Relaxed crystal structures

La4CuP4O (R-3m), relaxed in r2SCAN+rVV10:
{"group": "R-3m", "cell": {"a": 4.116, "c": 44.126}, "sites": [["La", "6c", 0, 0, 0.1978], ["La", "6c", 0, 0, 0.3895], ["Cu", "3a", 0, 0, 0], ["P", "6c", 0, 0, 0.0971], ["P", "6c", 0, 0, 0.3203], ["O", "3b", 0, 0, 0.5]]}

La2CuP2O (C2/m), relaxed in r2SCAN+rVV10:
{"group": "C2/m", "cell": {"a": 15.476, "b": 4.145, "c": 10.003, "beta": 131.79}, "sites": [["La", "4i", 0.3716, 0, 0.1946], ["La", "4i", 0.6727, 0, 0.2327], ["O", "4i", 0.7778, 0, 0.1315], ["P", "4i", 0.9646, 0, 0.0668], ["Cu", "4i", 0.0943, 0, 0.3787], ["P", "4i", 0.644, 0, 0.5142]]}

La4CuP4O (P2/m), relaxed in r2SCAN+rVV10:
{"group": "P2/m", "cell": {"a": 7.604, "b": 4.14, "c": 15.136, "beta": 101.73}, "sites": [["La", "2n", 0.7922, 0.5, 0.0524], ["La", "2n", 0.2014, 0.5, 0.2564], ["La", "2m", 0.7512, 0, 0.2649], ["La", "1f", 0, 0.5, 0.5], ["La", "1g", 0.5, 0, 0.5], ["O", "2n", 0.8973, 0.5, 0.2122], ["P", "2m", 0.0742, 0, 0.0722], ["Cu", "2m", 0.3815, 0, 0.1065], ["P", "2n", 0.4834, 0.5, 0.1373], ["P", "2m", 0.1252, 0, 0.3806], ["P", "2n", 0.6253, 0.5, 0.3855]]}

La4CuP4O (C2/m), relaxed in r2SCAN+rVV10:
{"group": "C2/m", "cell": {"a": 15.16, "b": 4.182, "c": 16.692, "beta": 118.78}, "sites": [["La", "4i", 0.3386, 0, 0.0958], ["La", "4i", 0.6371, 0, 0.1243], ["La", "4i", 0.9415, 0, 0.3508], ["La", "4i", 0.22, 0, 0.3867], ["O", "4i", 0.7567, 0, 0.069], ["P", "4i", 0.9546, 0, 0.0355], ["Cu", "4i", 0.0288, 0, 0.197], ["P", "4i", 0.5481, 0, 0.2691], ["P", "4i", 0.281, 0, 0.2456], ["P", "4i", 0.135, 0, 0.5174]]}

La4CuP4O (C2/m), relaxed in r2SCAN+rVV10:
{"group": "C2/m", "cell": {"a": 15.321, "b": 4.175, "c": 16.822, "beta": 119.71}, "sites": [["La", "4i", 0.3415, 0, 0.0979], ["La", "4i", 0.6328, 0, 0.1185], ["La", "4i", 0.9274, 0, 0.3452], ["La", "4i", 0.1942, 0, 0.365], ["O", "4i", 0.7565, 0, 0.0682], ["P", "4i", 0.9603, 0, 0.0396], ["Cu", "4i", 0.6046, 0, 0.4503], ["P", "4i", 0.5359, 0, 0.2902], ["P", "4i", 0.2726, 0, 0.2401], ["P", "4i", 0.1435, 0, 0.5201]]}

La4CuP4O (R-3m), relaxed in r2SCAN+rVV10:
{"group": "R-3m", "cell": {"a": 4.144, "c": 94.525}, "sites": [["La", "6c", 0, 0, 0.3492], ["La", "6c", 0, 0, 0.7221], ["La", "6c", 0, 0, 0.0938], ["La", "6c", 0, 0, 0.4652], ["O", "6c", 0, 0, 0.676], ["P", "6c", 0, 0, 0.0379], ["P", "6c", 0, 0, 0.4089], ["P", "6c", 0, 0, 0.7801], ["P", "6c", 0, 0, 0.1515], ["Cu", "6c", 0, 0, 0.824]]}

La4CuP4O (Cm), relaxed in r2SCAN+rVV10:
{"group": "Cm", "cell": {"a": 14.82, "b": 4.21, "c": 59.779, "beta": 96.76}, "sites": [["La", "2a", 0.2976, 0, 0.0221], ["La", "2a", 0.5838, 0, 0.0322], ["La", "2a", 0.8149, 0, 0.0776], ["La", "2a", 0.0943, 0, 0.1018], ["La", "2a", 0.3863, 0, 0.1348], ["La", "2a", 0.6712, 0, 0.1644], ["La", "2a", 0.9592, 0, 0.195], ["La", "2a", 0.2457, 0, 0.2253], ["La", "2a", 0.5327, 0, 0.2558], ["La", "2a", 0.8193, 0, 0.2861], ["La", "2a", 0.1061, 0, 0.3166], ["La", "2a", 0.393, 0, 0.347], ["La", "2a", 0.6799, 0, 0.3773], ["La", "2a", 0.9658, 0, 0.4078], ["La", "2a", 0.2549, 0, 0.4387], ["La", "2a", 0.5398, 0, 0.4674], ["La", "2a", 0.8264, 0, 0.5016], ["La", "2a", 0.1021, 0, 0.5272], ["La", "2a", 0.4542, 0, 0.6459], ["La", "2a", 0.8595, 0, 0.597], ["La", "2a", 0.7395, 0, 0.6502], ["La", "2a", 0.5726, 0, 0.5911], ["La", "2a", 0.0676, 0, 0.7721], ["La", "2a", 0.4739, 0, 0.7228], ["La", "2a", 0.3536, 0, 0.7767], ["La", "2a", 0.1887, 0, 0.7186], ["La", "2a", 0.6826, 0, 0.8985], ["La", "2a", 0.0887, 0, 0.8492], ["La", "2a", 0.968, 0, 0.903], ["La", "2a", 0.8032, 0, 0.8449], ["La", "2a", 0.6999, 0, 0.9749], ["La", "2a", 0.4198, 0, 0.9714], ["O", "2a", 0.8858, 0, 0.6387], ["O", "2a", 0.4288, 0, 0.6055], ["O", "2a", 0.4998, 0, 0.7646], ["O", "2a", 0.0418, 0, 0.7309], ["O", "2a", 0.1145, 0, 0.891], ["O", "2a", 0.6566, 0, 0.8574], ["O", "2a", 0.7285, 0, 0.0172], ["O", "2a", 0.2694, 0, 0.9828], ["Cu", "2a", 0.4514, 0, 0.5459], ["Cu", "2a", 0.1125, 0, 0.6693], ["Cu", "2a", 0.2083, 0, 0.5727], ["Cu", "2a", 0.7242, 0, 0.7959], ["Cu", "2a", 0.8167, 0, 0.6998], ["Cu", "2a", 0.3398, 0, 0.9223], ["Cu", "2a", 0.4318, 0, 0.8261], ["Cu", "2a", 0.045, 0, 0.9526], ["P", "2a", 0.1832, 0, 0.0599], ["P", "2a", 0.4562, 0, 0.0841], ["P", "2a", 0.7416, 0, 0.119], ["P", "2a", 0.0282, 0, 0.1479], ["P", "2a", 0.3154, 0, 0.1788], ["P", "2a", 0.6018, 0, 0.2093], ["P", "2a", 0.8887, 0, 0.2397], ["P", "2a", 0.1755, 0, 0.2702], ["P", "2a", 0.4623, 0, 0.3006], ["P", "2a", 0.7491, 0, 0.331], ["P", "2a", 0.0358, 0, 0.3616], ["P", "2a", 0.3228, 0, 0.392], ["P", "2a", 0.6101, 0, 0.4221], ["P", "2a", 0.895, 0, 0.4531], ["P", "2a", 0.1854, 0, 0.4838], ["P", "2a", 0.4636, 0, 0.5089], ["P", "2a", 0.9816, 0, 0.562], ["P", "2a", 0.0956, 0, 0.6298], ["P", "2a", 0.219, 0, 0.6125], ["P", "2a", 0.606, 0, 0.6867], ["P", "2a", 0.7122, 0, 0.5542], ["P", "2a", 0.7083, 0, 0.7563], ["P", "2a", 0.8338, 0, 0.7395], ["P", "2a", 0.2198, 0, 0.8131], ["P", "2a", 0.3234, 0, 0.6827], ["P", "2a", 0.3231, 0, 0.8827], ["P", "2a", 0.4484, 0, 0.8658], ["P", "2a", 0.8347, 0, 0.9396], ["P", "2a", 0.9383, 0, 0.8091], ["P", "2a", 0.9411, 0, 0.0104], ["P", "2a", 0.0634, 0, 0.9928], ["P", "2a", 0.5518, 0, 0.9353]]}

La4CuP4O (C2/m), relaxed in r2SCAN+rVV10:
{"group": "C2/m", "cell": {"a": 7.297, "b": 4.192, "c": 30.425, "beta": 91.46}, "sites": [["La", "4i", 0.3386, 0, 0.0486], ["La", "4i", 0.6854, 0, 0.1669], ["La", "4i", 0.0329, 0, 0.2839], ["La", "4i", 0.3833, 0, 0.4003], ["O", "4i", 0.6693, 0, 0.0289], ["P", "4i", 0.0123, 0, 0.1163], ["P", "4i", 0.3592, 0, 0.232], ["P", "4i", 0.7066, 0, 0.3482], ["P", "4i", 0.062, 0, 0.4653], ["Cu", "4i", 0.7205, 0, 0.475]]}

La4CuP4O (Cm), relaxed in r2SCAN+rVV10:
{"group": "Cm", "cell": {"a": 7.291, "b": 4.18, "c": 30.523, "beta": 91.52}, "sites": [["La", "2a", 0.339, 0, 0.0486], ["La", "2a", 0.5722, 0, 0.252], ["La", "2a", 0.9229, 0, 0.3677], ["La", "2a", 0.271, 0, 0.4838], ["La", "2a", 0.6184, 0, 0.6001], ["La", "2a", 0.9657, 0, 0.7165], ["La", "2a", 0.3129, 0, 0.8335], ["La", "2a", 0.6598, 0, 0.951], ["O", "2a", 0.6668, 0, 0.0325], ["O", "2a", 0.3302, 0, 0.9752], ["Cu", "2a", 0.6715, 0, 0.1303], ["Cu", "2a", 0.2358, 0, 0.1802], ["P", "2a", 0.018, 0, 0.1214], ["P", "2a", 0.8927, 0, 0.1896], ["P", "2a", 0.2494, 0, 0.3071], ["P", "2a", 0.597, 0, 0.4235], ["P", "2a", 0.9445, 0, 0.5398], ["P", "2a", 0.292, 0, 0.6561], ["P", "2a", 0.6392, 0, 0.7723], ["P", "2a", 0.9865, 0, 0.8882]]}

La4CuP4O (Cm), relaxed in r2SCAN+rVV10:
{"group": "Cm", "cell": {"a": 14.834, "b": 4.207, "c": 31.951, "beta": 110.69}, "sites": [["La", "2a", 0.3205, 0, 0.0438], ["La", "2a", 0.6179, 0, 0.064], ["La", "2a", 0.8967, 0, 0.1547], ["La", "2a", 0.2017, 0, 0.2029], ["La", "2a", 0.5284, 0, 0.2683], ["La", "2a", 0.843, 0, 0.3272], ["La", "2a", 0.1655, 0, 0.3891], ["La", "2a", 0.4789, 0, 0.4454], ["La", "2a", 0.801, 0, 0.5147], ["La", "2a", 0.1023, 0, 0.5637], ["La", "2a", 0.5794, 0, 0.7989], ["La", "2a", 0.9328, 0, 0.7021], ["La", "2a", 0.8678, 0, 0.8071], ["La", "2a", 0.6403, 0, 0.6903], ["La", "2a", 0.6739, 0, 0.95], ["La", "2a", 0.3908, 0, 0.9435], ["O", "2a", 0.7465, 0, 0.0343], ["O", "2a", 0.0032, 0, 0.7849], ["O", "2a", 0.5115, 0, 0.7189], ["O", "2a", 0.2517, 0, 0.9659], ["Cu", "2a", 0.471, 0, 0.6008], ["Cu", "2a", 0.2622, 0, 0.8459], ["Cu", "2a", 0.2576, 0, 0.653], ["Cu", "2a", 0.9958, 0, 0.9062], ["P", "2a", 0.9529, 0, 0.0214], ["P", "2a", 0.2465, 0, 0.1194], ["P", "2a", 0.5451, 0, 0.1684], ["P", "2a", 0.8666, 0, 0.2369], ["P", "2a", 0.1836, 0, 0.2944], ["P", "2a", 0.5029, 0, 0.3552], ["P", "2a", 0.8193, 0, 0.4166], ["P", "2a", 0.1411, 0, 0.4777], ["P", "2a", 0.4442, 0, 0.5272], ["P", "2a", 0.0182, 0, 0.6327], ["P", "2a", 0.2033, 0, 0.767], ["P", "2a", 0.3093, 0, 0.7327], ["P", "2a", 0.7742, 0, 0.8806], ["P", "2a", 0.7408, 0, 0.6164], ["P", "2a", 0.0565, 0, 0.9862], ["P", "2a", 0.4853, 0, 0.8719]]}

La4CuP4O (Cm), relaxed in r2SCAN+rVV10:
{"group": "Cm", "cell": {"a": 14.631, "b": 4.189, "c": 16.083, "beta": 108.24}, "sites": [["La", "2a", 0, 0, 0], ["La", "2a", 0.0633, 0, 0.6495], ["La", "2a", 0.1972, 0, 0.4737], ["La", "2a", 0.3069, 0, 0.1339], ["La", "2a", 0.3719, 0, 0.7685], ["La", "2a", 0.4779, 0, 0.4324], ["La", "2a", 0.6029, 0, 0.2538], ["La", "2a", 0.6881, 0, 0.8912], ["Cu", "2a", 0.8205, 0, 0.3043], ["Cu", "2a", 0.8423, 0, 0.6156], ["P", "2a", 0.0317, 0, 0.8255], ["P", "2a", 0.2579, 0, 0.3084], ["P", "2a", 0.3396, 0, 0.9418], ["P", "2a", 0.4058, 0, 0.5933], ["P", "2a", 0.6549, 0, 0.0642], ["P", "2a", 0.7208, 0, 0.683], ["P", "2a", 0.9568, 0, 0.1556], ["P", "2a", 0.971, 0, 0.2922], ["O", "2a", 0.0446, 0, 0.4993], ["O", "2a", 0.6376, 0, 0.4188]]}
